Relaxed structures: Pm-3m HfIr3(111) on R3m MoS2(0001)

1 cell of HfIr3(111) on 3 of MoS2(0001), with [1-10] along [10-10]; the film is strained by −0.9% and −0.9% in the plane and +0.5% along its normal. The learned potential PET-MAD placed the film on the substrate, for up to three pairs of terminations. DFT then relaxed up to 6 Å on each side of the interface, with the rest of the substrate held and the rest of the film rigid, and the same atoms of each slab alone.

The interface (6 Hf, 18 Ir, 12 Mo and 24 S atoms), relaxed in r2SCAN+rVV10:
60
Lattice="0 5.5037 0 -4.7663 -2.7519 0 0 0 50.4" pbc="T T F"
S -3.18 -1.825 7.662
S -1.591 0.926 7.662
S -0.002 3.678 7.662
Mo -3.18 0.008 9.217
Mo -0.003 0.008 9.217
Mo -1.591 2.76 9.217
S -3.179 -1.824 10.771
S -1.591 0.927 10.771
S -0.002 3.679 10.771
S -3.178 0 13.806
S 0 0 13.806
S -1.589 2.752 13.806
Mo -1.589 -0.917 15.36
Mo -3.178 1.835 15.36
Mo 0 1.835 15.36
S -3.178 0 16.915
S 0 0 16.915
S -1.589 2.752 16.915
S -1.589 -0.917 20.008
S -3.178 1.835 20.008
S 0 1.835 20.008
Mo -3.178 -1.835 21.563
Mo -1.589 0.917 21.563
Mo 0 3.669 21.563
S -1.589 -0.917 23.118
S -3.178 1.835 23.118
S 0 1.835 23.118
S -3.172 -1.807 26.137
S -4.72 0.891 26.138
S -1.611 0.882 26.138
Mo -1.579 2.74 27.638
Mo -4.756 2.741 27.657
Mo -3.167 -0.012 27.764
S -1.48 0.98 29.265
S -3.153 3.535 29.267
S -0.106 3.706 29.269
Hf -3.184 -0.005 31.411
Ir -0.834 1.325 31.465
Ir -3.201 2.794 31.465
Ir -0.748 4.114 31.471
Ir -3.99 -1.357 33.677
Ir -1.617 -0.031 33.678
Ir -3.952 1.36 33.679
Hf -1.599 2.743 33.73
Ir -2.393 1.362 35.975
Ir -0.01 2.74 35.978
Ir -2.397 4.115 35.979
Hf -0.011 5.49 35.975
Hf -3.193 -0.019 38.256
Ir -0.809 1.357 38.256
Ir -3.193 2.733 38.256
Ir -0.809 4.109 38.256
Ir -3.99 -1.398 40.532
Ir -1.599 -0.019 40.531
Ir -3.988 1.357 40.531
Hf -1.608 2.735 40.544
Hf -0.015 5.478 42.738
Ir -2.393 1.358 42.76
Ir -0.021 2.726 42.76
Ir -2.4 4.104 42.758

The strained slab of Pm-3m HfIr3(111) alone (6 Hf and 18 Ir atoms), relaxed in r2SCAN+rVV10:
24
Lattice="0 5.5037 0 -4.7663 -2.7519 0 0 0 25.6" pbc="T T F"
Hf -3.178 -0.002 7.109
Ir -0.806 1.4 7.173
Ir -3.15 2.753 7.173
Ir -0.791 4.133 7.18
Ir -3.963 -1.361 9.37
Ir -1.608 0.002 9.374
Ir -3.96 1.36 9.374
Hf -1.588 2.753 9.401
Ir -2.387 -1.378 11.659
Ir -4.765 -0.005 11.659
Ir -2.387 1.37 11.659
Hf -0.003 5.499 11.664
Hf -3.183 -0.009 13.941
Ir -0.8 1.367 13.941
Ir -3.183 2.743 13.941
Ir -0.8 4.119 13.941
Ir -3.98 -1.388 16.217
Ir -1.59 -0.008 16.215
Ir -3.978 1.367 16.215
Hf -1.599 2.745 16.228
Ir -2.383 1.368 18.444
Ir -0.011 2.736 18.445
Ir -2.391 4.114 18.443
Hf -0.005 5.488 18.423
